Relaxed crystal structures

MnPt6Zn5 (Cmmm), relaxed in r2SCAN:
{"group": "Cmmm", "cell": {"a": 4.039, "b": 12.118, "c": 6.998}, "sites": [["Mn", "2a", 0, 0, 0], ["Pt", "4l", 0, 0.5, 0.2531], ["Pt", "8n", 0, 0.1673, 0.2517], ["Zn", "2d", 0, 0, 0.5], ["Zn", "4i", 0, 0.334, 0], ["Zn", "4j", 0, 0.3339, 0.5]]}

UPt2Zn4 (P42/mnm), relaxed in r2SCAN:
{"group": "P4_2/mnm", "cell": {"a": 7.465, "c": 4.259}, "sites": [["U", "2a", 0, 0, 0], ["Pt", "4f", 0.2837, 0.2837, 0], ["Zn", "8i", 0.148, 0.5968, 0]]}

Gd3Pt4Zn4 (Immm), relaxed in r2SCAN:
{"group": "Immm", "cell": {"a": 4.027, "b": 7.394, "c": 14.094}, "sites": [["Gd", "2a", 0, 0, 0], ["Gd", "4j", 0.5, 0, 0.375], ["Pt", "4h", 0, 0.1966, 0.5], ["Pt", "4i", 0, 0, 0.219], ["Zn", "8l", 0, 0.3036, 0.3262]]}

GdPt2Zn3 (P6/mmm), relaxed in r2SCAN:
{"group": "P6/mmm", "cell": {"a": 5.303, "c": 4.239}, "sites": [["Gd", "1a", 0, 0, 0], ["Pt", "2c", "1/3", "2/3", 0], ["Zn", "3g", 0.5, 0, 0.5]]}

UPtZn (Pnma), relaxed in r2SCAN:
{"group": "Pnma", "cell": {"a": 6.874, "b": 4.26, "c": 8.041}, "sites": [["U", "4c", 0.0321, 0.25, 0.1991], ["Pt", "4c", 0.253, 0.25, 0.889], ["Zn", "4c", 0.1489, 0.25, 0.5677]]}

UPtZn (Pnma), no spin, relaxed in r2SCAN:
{"group": "Pnma", "cell": {"a": 6.104, "b": 4.489, "c": 7.907}, "sites": [["U", "4c", 0.0078, 0.25, 0.2236], ["Pt", "4c", 0.2516, 0.25, 0.9117], ["Zn", "4c", 0.204, 0.25, 0.5803]]}

NpPt2Zn4 (P42/mnm), relaxed in r2SCAN:
{"group": "P4_2/mnm", "cell": {"a": 7.513, "c": 4.236}, "sites": [["Np", "2a", 0, 0, 0], ["Pt", "4f", 0.2827, 0.2827, 0], ["Zn", "8i", 0.1479, 0.5958, 0]]}

GdPtZn2 (Cmcm), relaxed in r2SCAN:
{"group": "Cmcm", "cell": {"a": 4.309, "b": 9.749, "c": 7.038}, "sites": [["Gd", "4c", 0, 0.0797, 0.25], ["Pt", "4c", 0, 0.7884, 0.25], ["Zn", "8f", 0, 0.3669, 0.0585]]}
